Relaxed structures from a DFT study of an O vacancy near the interface of HfO2/SiO2 on Si(001)

They can include metastable forms and reference structures, such as a clean host or a free molecule. Learned potentials proposed many of the starting structures, and made any amorphous part.

A periodic cell (H8Hf66O259Si244, charge -2), relaxed in HSE06:
577
Lattice="10.8885 10.8885 0 -10.8885 10.8885 0 1.0762 -0.3654 37.9438" pbc="T T T"
O -8.04 13.608 0.14
O 2.847 13.606 0.138
O -2.572 8.104 0.192
O -2.575 18.995 0.194
Si -1.431 9.258 0.265
Si -6.863 14.73 0.294
Si 4.024 14.729 0.292
Si -1.432 20.146 0.267
Si 1.592 1.722 0.424
Si 1.999 7.047 0.376
Si -6.795 9.381 0.426
Si 4.095 9.382 0.43
Si 1.591 12.608 0.422
Si 1.996 17.934 0.376
Si -3.691 6.968 0.497
Si -3.692 17.857 0.499
Si -1.721 3.564 0.621
Si -3.391 12.677 0.583
Si 7.498 12.676 0.584
Si -1.722 14.455 0.62
Si 0.236 8.14 1.545
Si 0.234 19.027 1.547
Si -8.068 10.934 1.622
Si 2.818 10.933 1.624
Si 3.017 5.453 1.718
Si -5.263 8.186 1.742
Si 5.625 8.185 1.747
Si -2.416 10.895 1.713
Si 8.472 10.894 1.716
Si -5.226 13.66 1.663
Si 5.661 13.659 1.662
Si 3.014 16.34 1.715
Si -2.588 5.379 1.799
Si -2.589 16.268 1.801
Si 0.094 2.755 1.854
Si 0.093 13.643 1.852
Si -1.111 6.787 2.993
Si -9.372 9.527 2.996
Si 1.516 9.525 2.999
Si -3.867 9.564 3.042
Si 7.022 9.563 3.048
Si -6.629 12.259 2.979
Si 4.259 12.259 2.98
Si -1.113 17.675 2.995
Si 1.549 4.152 3.067
Si -6.559 6.794 3.119
Si 4.331 6.793 3.125
Si 1.547 15.04 3.065
Si -1.115 1.285 3.189
Si -3.976 4.101 3.155
Si -1.116 12.174 3.187
Si -3.976 14.99 3.157
Si -2.552 2.701 4.43
Si 0.2 5.482 4.436
Si -7.989 8.183 4.379
Si -2.496 8.159 4.361
Si 2.899 8.182 4.383
Si -5.27 10.907 4.379
Si 5.617 10.907 4.382
Si -7.973 13.621 4.375
Si -2.553 13.589 4.431
Si 2.912 13.62 4.373
Si 0.199 16.369 4.437
Si -2.496 19.044 4.369
Si -5.262 5.459 4.527
Si 5.63 5.459 4.535
Si -10.645 10.828 4.492
Si 0.241 10.828 4.49
Si -1.169 4.085 5.765
Si 4.237 4.074 5.799
Si -3.846 6.83 5.785
Si 1.553 6.838 5.776
Si 7.043 6.827 5.799
Si -6.617 9.537 5.752
Si -1.172 9.493 5.788
Si 4.271 9.534 5.756
Si -3.923 12.246 5.774
Si 6.968 12.246 5.772
Si -9.296 12.253 5.78
Si 1.589 12.252 5.779
Si -1.172 14.973 5.767
Si 4.235 14.962 5.794
Si 1.554 17.727 5.772
Si -1.166 20.378 5.79
Si 0.199 2.721 7.123
Si -2.518 5.444 7.146
Si 2.893 5.463 7.131
Si -5.238 8.184 7.12
Si 5.646 8.182 7.132
Si -2.544 10.882 7.11
Si 2.933 10.899 7.15
Si 8.346 10.878 7.105
Si -5.267 13.609 7.136
Si 0.195 13.607 7.122
Si 5.618 13.609 7.129
Si 2.893 16.352 7.125
Si 0.186 8.155 7.154
Si -7.95 10.9 7.151
Si -2.512 16.329 7.159
Si 0.192 19.038 7.157
Si -1.185 1.354 8.461
Si -3.906 4.076 8.479
Si 1.546 4.103 8.485
Si -6.602 6.803 8.468
Si -1.171 6.803 8.516
Si 4.277 6.8 8.482
Si -9.332 9.525 8.484
Si -3.888 9.545 8.494
Si 1.55 9.524 8.486
Si 7.014 9.538 8.493
Si -6.596 12.262 8.52
Si -1.196 12.252 8.471
Si 4.296 12.257 8.513
Si -3.909 14.965 8.491
Si 1.539 14.995 8.476
Si -1.163 17.692 8.529
Si 2.936 2.774 9.843
Si -7.941 8.173 9.83
Si 2.929 8.176 9.841
Si 0.151 10.869 9.816
Si 11.038 10.857 9.816
Si 8.326 13.587 9.832
Si 2.933 13.666 9.822
Si 5.631 16.326 9.844
Si 0.183 5.44 9.86
Si 5.627 5.436 9.854
Si -2.542 8.178 9.862
Si 8.35 8.171 9.874
Si -5.216 10.91 9.87
Si 5.671 10.899 9.856
Si -2.559 13.6 9.857
Si 0.19 16.319 9.871
Si 1.537 1.364 11.069
Si 1.541 12.269 11.065
Si -1.219 4.072 11.167
Si -3.92 6.813 11.198
Si 1.56 6.807 11.189
Si 6.959 6.811 11.205
Si -6.567 9.532 11.192
Si -1.205 9.542 11.25
Si 4.342 9.51 11.185
Si -1.24 14.998 11.203
Si 1.583 17.702 11.174
Si 4.296 4.098 11.273
Si 9.697 9.532 11.257
Si 7.023 12.223 11.261
Si -3.896 12.26 11.286
Si 4.301 14.982 11.255
Si 0.131 2.634 12.421
Si -7.97 10.943 12.419
Si 2.952 10.963 12.374
Si 0.15 13.556 12.414
Si -2.565 5.456 12.539
Si 0.206 8.175 12.547
Si 0.213 19.018 12.539
Si 2.939 5.524 12.588
Si 5.642 8.148 12.628
Si -5.225 8.177 12.613
Si 5.661 13.592 12.626
Si -2.587 16.38 12.592
Si 2.947 16.399 12.579
Si 8.277 10.805 12.689
Si -2.573 10.865 12.68
Si -5.209 13.648 12.683
Si 1.513 4.026 13.656
Si 1.653 9.599 13.723
Si 1.493 14.956 13.696
Si -9.295 9.574 13.761
Si -1.168 6.809 13.892
Si -6.636 12.202 13.891
Si -1.14 12.249 13.917
Si 4.275 12.169 13.909
Si 9.752 12.163 13.901
Si -1.247 17.808 13.925
Si -6.655 6.919 14.03
Si 6.999 14.996 13.981
Si 4.277 6.84 14.051
Si -3.898 9.482 14.124
Si -3.967 15.143 14.065
Si 7.037 9.332 14.158
Si 2.556 2.47 15.019
Si 0.033 5.159 15.016
Si 2.612 13.41 15.022
Si -0.019 16.144 15.009
Si -2.171 2.951 15.135
Si 0.542 11.089 15.124
Si -2.226 13.937 15.136
Si 0.434 0.093 15.206
Si 3.286 8.73 15.156
Si -7.629 8.78 15.201
Si 5.124 10.335 15.173
Si -5.813 10.405 15.192
Si -5.037 5.757 15.27
Si 6.08 6.118 15.388
Si -2.657 7.838 15.426
Si 9.076 8.742 15.377
O 1.475 1.364 15.504
O -1.068 4.077 15.63
O 1.549 12.295 15.569
O -1.077 15.018 15.628
O -3.834 6.757 15.735
H 0.806 5.785 16.111
H 0.799 16.727 16.1
O 3.014 3.281 16.36
O 3.053 14.211 16.374
O 0.315 10.267 16.536
O -2.726 13.135 16.485
O 8.154 13.104 16.487
O 2.493 8.66 16.643
H -5.526 10.821 16.596
H 5.347 10.786 16.58
O -8.34 8.665 16.712
O 5.148 16.26 16.694
O 0.445 21.262 16.749
O 5.247 5.595 16.766
O -1.986 8.084 16.924
O -1.916 19.016 16.976
Si 1.297 9.372 17.481
Si 1.385 20.271 17.606
Si 2.609 3.394 17.909
Si 2.594 14.277 17.915
O -4.407 14.485 17.915
O -0.837 5.928 17.986
Si 7.88 13.609 17.986
Si -3.024 13.657 17.977
O 6.483 14.423 17.953
O -0.793 16.846 18.015
O 1.086 3.991 18.073
Si 5.34 4.73 18.087
O 1.082 14.881 18.068
Si 5.321 15.53 18.106
Si -1.088 7.518 18.156
O 0.341 8.267 18.186
Si -1.035 18.441 18.19
O 0.422 19.156 18.285
O -1.648 3.485 18.476
O 3.842 4.254 18.546
O 2.673 12.799 18.544
O -1.659 14.407 18.48
Si -0.37 4.504 18.616
O -8.183 12.818 18.578
O 3.831 15.097 18.606
Si -0.369 15.41 18.622
O 1.965 10.265 18.665
O -8.775 10.231 18.791
O -3.403 12.439 18.959
O 7.52 12.381 18.952
O -4.956 5.584 19.284
O 5.931 5.587 19.341
Si -8.753 11.667 19.532
Si 2.065 11.655 19.481
O -1.851 7.763 19.608
O -1.816 18.654 19.645
O 0.613 1.251 19.891
O 0.567 12.166 19.875
O -4.217 10.119 19.97
O 6.704 10.083 19.982
O -0.17 4.741 20.199
Si 7.571 11.442 20.243
Si -3.351 11.482 20.237
O -0.158 15.614 20.21
O -1.764 11.169 20.459
O 9.161 11.152 20.47
Si -4.511 5.204 20.791
O 2.928 11.497 20.84
Si -4.514 16.077 20.831
O -7.896 11.551 20.896
Si -0.488 11.936 21.044
Si -0.455 1.039 21.051
O -3.068 4.56 21.097
O -3.067 15.441 21.133
Si -1.679 7.997 21.201
Si -1.67 18.884 21.232
Hf -4.879 8.821 21.27
Hf 6.016 8.795 21.277
O 5.278 15.067 21.437
O -4.523 6.674 21.499
O 6.364 6.66 21.544
O -5.61 15.048 21.477
O -0.529 8.96 21.618
O -3.818 12.134 21.635
O 7.093 12.114 21.627
O 3.261 5.785 21.687
O 3.256 16.679 21.674
O -0.542 19.861 21.675
Hf -1.165 4.478 21.803
Hf -1.161 15.371 21.809
O -0.826 2.425 21.893
O -6.717 8.258 21.909
O 4.169 8.254 21.912
O -0.842 13.315 21.902
O 7.854 8.549 22.04
O -3.033 8.562 22.014
O -1.56 6.589 22.06
O -1.549 17.474 22.092
O 2.836 3.189 22.213
Si 3.889 4.394 22.222
O 1.571 7.731 22.152
O 2.847 14.067 22.166
Si 3.887 15.283 22.19
O 1.571 18.627 22.16
O 0.205 0.306 22.342
O 0.175 11.186 22.325
Si 3.028 7.214 22.383
Si 3.028 18.106 22.378
O -5.434 10.265 22.578
O 5.448 10.259 22.567
Hf 3.128 11.951 22.741
Hf -7.749 11.959 22.802
Hf 0.708 9.26 23.122
Hf 0.717 20.153 23.147
O 0.387 4.826 23.152
O 0.393 15.712 23.156
Hf -3.309 6.641 23.303
O -8.268 9.985 23.297
O 2.606 9.991 23.276
Hf -3.304 17.528 23.327
Hf -4.301 11.763 23.518
Hf 6.586 11.754 23.505
O 4.887 12.828 23.555
O -5.989 12.851 23.585
O 1.593 12.733 23.719
O 1.589 1.848 23.756
O -4.417 5.022 23.829
O 3.845 15.505 23.848
Hf -0.444 1.571 23.942
O 3.844 4.63 23.876
O -2.034 4.887 23.945
Hf -0.444 12.456 23.936
O -4.415 15.91 23.853
O -2.476 12.89 24.01
O 8.413 12.897 23.999
O -2.029 15.771 23.969
O 3.35 7.235 24.056
O -4.997 7.616 24.056
O 5.889 7.62 24.074
Hf -6.421 9.206 24.118
Hf 4.459 9.212 24.115
O 3.357 18.114 24.052
Hf 1.843 3.859 24.188
Hf 1.848 14.74 24.175
Hf -0.466 6.059 24.719
O 0.575 7.856 24.658
O -0.243 10.638 24.73
O 10.642 10.64 24.738
Hf -0.459 16.945 24.727
O 0.583 18.741 24.672
O -2.167 7.456 24.773
O -2.158 18.347 24.791
O -4.664 10.178 24.898
O 6.227 10.177 24.89
Hf 5.05 5.943 25.009
Hf -3.378 14.515 25.026
Hf 7.506 14.516 25.014
Hf 5.047 16.821 24.992
O 3.718 11.236 25.079
O -7.169 11.254 25.083
O 0.111 3.09 25.269
O 0.121 13.967 25.26
O 1.371 5.513 25.46
O -4.308 12.586 25.536
O 6.576 12.586 25.515
O 1.379 16.393 25.459
Hf -6.345 13.104 25.718
Hf 4.538 13.09 25.69
O 2.718 3.033 25.907
O 2.718 13.915 25.893
O 5.588 14.912 25.938
Hf 2.158 7.341 26.009
O -7.174 8.797 26.022
O 3.713 8.795 26.025
O -5.294 14.919 25.96
Hf 2.165 18.225 26.012
O -4.191 6.289 26.338
O 6.701 6.292 26.352
O 3.752 6.048 26.518
O -2.273 9.784 26.517
O 8.616 9.785 26.524
O 3.76 16.931 26.513
O -1.106 6.019 26.6
O -1.094 16.906 26.61
Hf 6.835 10.666 26.745
Hf -2.586 7.597 26.772
Hf 8.308 7.597 26.784
Hf -0.354 10.45 26.783
Hf 10.536 10.448 26.789
Hf -4.052 10.669 26.752
O 1.463 0.792 26.865
O -2.902 3.771 26.914
O 1.285 9.141 26.874
Hf -7.859 10.491 26.911
Hf 3.029 10.49 26.91
O 1.463 11.68 26.861
O -2.896 14.662 26.925
O 1.289 20.03 26.877
O -0.954 1.473 27.053
O -0.955 12.363 27.05
Hf 0.94 2.729 27.161
Hf 0.941 13.617 27.156
O 4.696 11.816 27.349
O -6.19 11.811 27.36
O -4.381 8.852 27.566
O 6.505 8.854 27.565
Hf -4.376 4.935 27.899
Hf -4.375 15.822 27.91
O -0.912 7.95 28.018
O -0.907 18.84 28.025
O 1.943 6.923 28.07
O 1.949 17.808 28.069
O -0.502 3.933 28.204
O -3.622 12.045 28.191
O 7.261 12.049 28.179
O -0.496 14.819 28.206
O 2.238 3.808 28.326
O 2.243 14.69 28.321
Hf -2.01 13.404 28.387
Hf 8.874 13.405 28.382
Hf 3.379 5.49 28.497
O -2.861 6.189 28.548
O -5.981 14.591 28.489
O 4.908 14.597 28.482
Hf 3.384 16.372 28.495
O -2.855 17.076 28.557
Hf -0.93 5.877 28.741
Hf -0.924 16.763 28.746
O -5.67 6.421 28.851
O 5.218 6.42 28.854
O -8.106 9.733 28.878
O 2.777 9.734 28.878
O -0.265 10.345 28.867
O 10.629 10.344 28.872
Hf 0.832 8.528 28.975
Hf 0.839 19.415 28.977
Hf -5.291 12.783 29.21
Hf 5.594 12.787 29.2
O 0.924 1.886 29.366
Hf -5.121 8.358 29.392
Hf 5.766 8.359 29.391
O 0.921 12.772 29.363
O -3.588 14.366 29.419
O 7.298 14.368 29.413
O -5.481 10.51 29.664
O 5.404 10.511 29.656
O -7.16 12.415 29.904
O 3.727 12.417 29.898
O 0.175 6.952 30.109
O 0.184 17.838 30.111
Hf 2.358 2.991 30.205
Hf 2.354 13.878 30.203
O -1.618 12.772 30.275
O 9.269 12.772 30.269
O 2.893 5.125 30.381
O -3.513 8.233 30.378
O 7.375 8.236 30.375
O 2.892 16.01 30.378
Hf -7.28 10.386 30.531
Hf 3.608 10.388 30.528
Hf 0.004 11.386 30.583
Hf 10.894 11.389 30.584
O -1.345 4.656 30.764
O -1.343 15.545 30.765
O -6.47 8.504 30.902
O 4.418 8.506 30.902
O 0.902 9.371 30.883
O 0.909 20.26 30.885
O 5.854 13.392 31.246
O -5.033 13.393 31.253
Hf -2.958 14.141 31.407
Hf 7.929 14.141 31.401
O 1.943 0.857 31.608
O 1.942 11.746 31.605
O 1.066 3.698 31.669
O 1.067 14.587 31.67
Si -3.173 8.418 31.943
Si 7.717 8.42 31.941
Si -0.303 4.505 31.977
Si -0.302 15.394 31.979
O 3.513 3.402 32.063
O -3.816 4.932 32.09
Hf 0.274 7.876 32.141
O 3.514 14.289 32.06
O -3.815 15.821 32.093
Hf 0.277 18.765 32.142
O -1.715 7.853 32.191
O -1.712 18.745 32.186
O 2.402 7.227 32.259
O -3.418 9.96 32.33
O 7.472 9.962 32.328
O -1.007 10.993 32.277
O 9.883 10.996 32.277
O 2.404 18.114 32.259
Hf 2.519 5.201 32.463
Si -6.061 13.496 32.519
Si 4.829 13.494 32.514
Hf 2.521 16.088 32.462
O 0.358 5.824 32.615
O -3.067 12.604 32.633
O 7.821 12.605 32.63
O 0.359 16.713 32.617
O -7.677 9.851 32.705
O 3.207 9.851 32.702
O -4.375 7.598 32.761
O 6.516 7.6 32.759
O 4.737 5.968 32.949
Si -2.472 11.146 32.932
Si 8.416 11.148 32.931
O -6.644 12.017 32.878
O 4.245 12.015 32.872
O 4.736 16.854 32.948
Hf -6.828 7.967 32.965
Hf 4.059 7.968 32.965
Si -8.151 11.372 32.999
Si 2.736 11.372 32.995
O -1.106 3.6 33.091
Si -4.505 5.95 33.1
Si 6.384 5.952 33.101
O -1.107 14.489 33.091
O 0.288 8.721 33.932
O -5.463 14.201 33.858
O 5.425 14.197 33.855
O 0.288 19.61 33.933
O 1.914 0.787 34.315
O 1.913 11.677 34.311
O 2.447 5.223 34.42
O 2.447 16.11 34.418
O -3.7 5.846 34.512
O -3.701 16.738 34.514
O -2.621 10.965 34.553
O 8.268 10.967 34.551
Si -0.9 3.441 34.752
O 3.419 7.635 34.816
Si -0.901 14.33 34.753
O 3.42 18.521 34.817
O 0.622 2.884 35.094
O 0.622 13.773 35.094
O -1.631 7.46 35.245
O -1.631 18.349 35.246
O 3.482 2.525 35.334
O -1.261 4.912 35.299
O -2.095 13.396 35.262
O 3.482 13.412 35.331
O 8.793 13.397 35.262
O -1.262 15.8 35.3
Si 2.447 6.471 35.443
Si -0.14 8.14 35.367
Si -5.782 13.677 35.387
Si 5.106 13.675 35.385
Si 2.447 17.358 35.442
Si -0.14 19.029 35.368
Si 1.953 1.948 35.459
Si -2.408 6.062 35.487
O -4.688 12.458 35.513
O 6.201 12.457 35.513
Si 1.953 12.836 35.457
Si -2.409 16.951 35.488
Si -3.077 12.135 35.569
Si 7.813 12.135 35.569
O 0.938 6.992 35.717
O 0.939 17.88 35.715
O -0.091 9.214 36.61
O -5.459 14.675 36.631
O 5.428 14.674 36.629
O -0.09 20.101 36.612
O 1.867 1.247 36.911
O 2.864 5.904 36.904
O 1.866 12.134 36.908
O 2.861 16.792 36.904
O -3.037 6 36.977
O -3.038 16.889 36.978
O -2.746 11.682 37.068
O 8.145 11.681 37.068
H -0.176 3.614 37.227
H -5.077 9.587 37.154
H 5.815 9.59 37.16
H -0.178 14.506 37.226
O -6.804 7.887 37.892
O 4.089 7.887 37.892
